Relaxed structures: Pnma Ca2Sn(100) on P63mc AlN(10-10)

1 cell of Ca2Sn(100) on 3 of AlN(10-10), with [010] along [0001]; the film is strained by −1.4% and −2.4% in the plane and +2.0% along its normal. The learned potential PET-MAD placed the film on the substrate, for up to three pairs of terminations. DFT then relaxed up to 6 Å on each side of the interface, with the rest of the substrate held and the rest of the film rigid, and the same atoms of each slab alone.

The interface (42 Al, 24 Ca, 42 N and 12 Sn atoms), relaxed in r2SCAN+rVV10:
120
Lattice="0 4.9718 0 -9.3047 0 0 0 0 56" pbc="T T F"
N -6.205 3.088 7.048
N -3.103 3.088 7.048
N -0.002 3.088 7.048
Al -6.206 4.838 7.244
Al -3.104 4.838 7.244
Al -0.003 4.838 7.244
Al -7.755 2.504 7.814
Al -4.653 2.504 7.814
Al -1.552 2.504 7.814
N -7.756 0.605 7.877
N -4.655 0.605 7.877
N -1.553 0.605 7.877
N -7.755 3.065 9.687
N -4.654 3.065 9.687
N -1.552 3.065 9.687
Al -7.755 4.949 9.723
Al -4.654 4.949 9.723
Al -1.552 4.949 9.723
N -6.205 0.586 10.574
N -3.103 0.586 10.574
N -0.002 0.586 10.574
Al -6.204 2.49 10.57
Al -3.103 2.49 10.57
Al -0.001 2.49 10.57
N -6.203 3.066 12.368
N -3.102 3.066 12.368
N 0 3.066 12.368
Al -6.203 4.963 12.368
Al -3.102 4.963 12.368
Al 0 4.963 12.368
N -7.754 0.58 13.263
N -4.652 0.58 13.263
N -1.551 0.58 13.263
Al -7.754 2.478 13.263
Al -4.652 2.478 13.263
Al -1.551 2.478 13.263
N -7.754 3.066 15.054
N -4.652 3.066 15.054
N -1.551 3.066 15.054
Al -7.754 4.963 15.054
Al -4.652 4.963 15.054
Al -1.551 4.963 15.054
N -6.203 0.58 15.949
N -3.102 0.58 15.949
N 0 0.58 15.949
Al -6.203 2.478 15.949
Al -3.102 2.478 15.949
Al 0 2.478 15.949
N -6.203 3.066 17.74
N -3.102 3.066 17.74
N 0 3.066 17.74
Al -6.203 4.963 17.74
Al -3.102 4.963 17.74
Al 0 4.963 17.74
N -7.754 0.58 18.636
N -4.652 0.58 18.636
N -1.551 0.58 18.636
Al -7.754 2.478 18.636
Al -4.652 2.478 18.636
Al -1.551 2.478 18.636
N -7.755 3.071 20.43
N -4.656 3.064 20.44
N -1.549 3.067 20.44
Al -7.75 4.964 20.406
Al -4.644 4.968 20.438
Al -1.564 4.97 20.435
N -9.295 0.588 21.275
N -6.212 0.582 21.297
Al -9.294 2.477 21.326
Al -6.218 2.472 21.322
Al -3.1 2.467 21.317
N -3.106 0.574 21.357
Al -9.266 0.013 23.049
Al -6.246 0.003 23.088
N -9.283 3.083 23.149
N -6.223 3.074 23.144
N -3.105 3.077 23.145
Al -3.101 0.01 23.229
N -1.488 0.601 23.945
Al -4.662 2.389 23.853
Al -1.543 2.412 23.906
N -7.762 0.55 24.018
N -4.713 0.589 23.989
Al -7.751 2.42 24.119
Ca -0.214 0.064 25.873
Ca -5.912 0.142 26.029
Sn -7.739 2.608 27.025
Sn -3.125 4.804 27.45
Ca -1.451 2.403 28.095
Ca -5.001 2.468 28.941
Ca -8.303 4.926 29.48
Ca -2.638 4.874 30.547
Sn -0.937 2.402 31.269
Sn -5.585 4.889 31.337
Ca -7.269 2.399 32.082
Ca -3.658 2.385 33.133
Ca -0.256 4.899 33.508
Ca -5.947 4.883 34.555
Sn -7.626 2.398 35.299
Sn -2.975 4.882 35.376
Ca -1.292 2.397 36.113
Ca -4.907 2.412 37.163
Ca -8.313 4.872 37.539
Ca -2.615 4.885 38.589
Sn -0.937 2.402 39.336
Sn -5.585 4.889 39.404
Ca -7.269 2.399 40.149
Ca -3.658 2.385 41.2
Ca -0.256 4.899 41.575
Ca -5.947 4.883 42.623
Sn -7.626 2.398 43.367
Sn -2.975 4.882 43.443
Ca -1.28 2.4 44.157
Ca -4.909 2.396 45.251
Ca -8.263 4.881 45.735
Ca -2.49 4.882 46.597
Sn -0.845 2.398 47.275
Sn -5.461 4.88 47.804
Ca -7.379 2.394 48.522
Ca -3.607 2.393 48.908

The strained slab of Pnma Ca2Sn(100) alone (24 Ca and 12 Sn atoms), relaxed in r2SCAN+rVV10:
36
Lattice="0 4.9718 0 -9.3047 0 0 0 0 38.4" pbc="T T F"
Ca -0.315 4.913 7.665
Ca -5.884 4.914 8.046
Sn -7.793 2.428 8.787
Sn -3.099 4.912 9.25
Ca -1.47 2.426 9.947
Ca -5.021 2.428 10.82
Ca -8.361 4.91 11.316
Ca -2.696 4.91 12.38
Sn -0.998 2.427 13.113
Sn -5.646 4.914 13.181
Ca -7.33 2.424 13.926
Ca -3.719 2.41 14.977
Ca -0.317 4.923 15.352
Ca -6.008 4.907 16.399
Sn -7.687 2.422 17.143
Sn -3.036 4.907 17.22
Ca -1.353 2.422 17.957
Ca -4.968 2.436 19.007
Ca -8.374 4.897 19.383
Ca -2.676 4.91 20.433
Sn -0.998 2.427 21.18
Sn -5.646 4.914 21.248
Ca -7.33 2.424 21.993
Ca -3.719 2.41 23.044
Ca -0.317 4.923 23.419
Ca -6.008 4.907 24.466
Sn -7.687 2.422 25.21
Sn -3.036 4.907 25.287
Ca -1.341 2.424 26.001
Ca -4.97 2.42 27.095
Ca -8.324 4.906 27.579
Ca -2.551 4.906 28.441
Sn -0.906 2.422 29.119
Sn -5.521 4.904 29.647
Ca -7.44 2.418 30.366
Ca -3.668 2.418 30.752
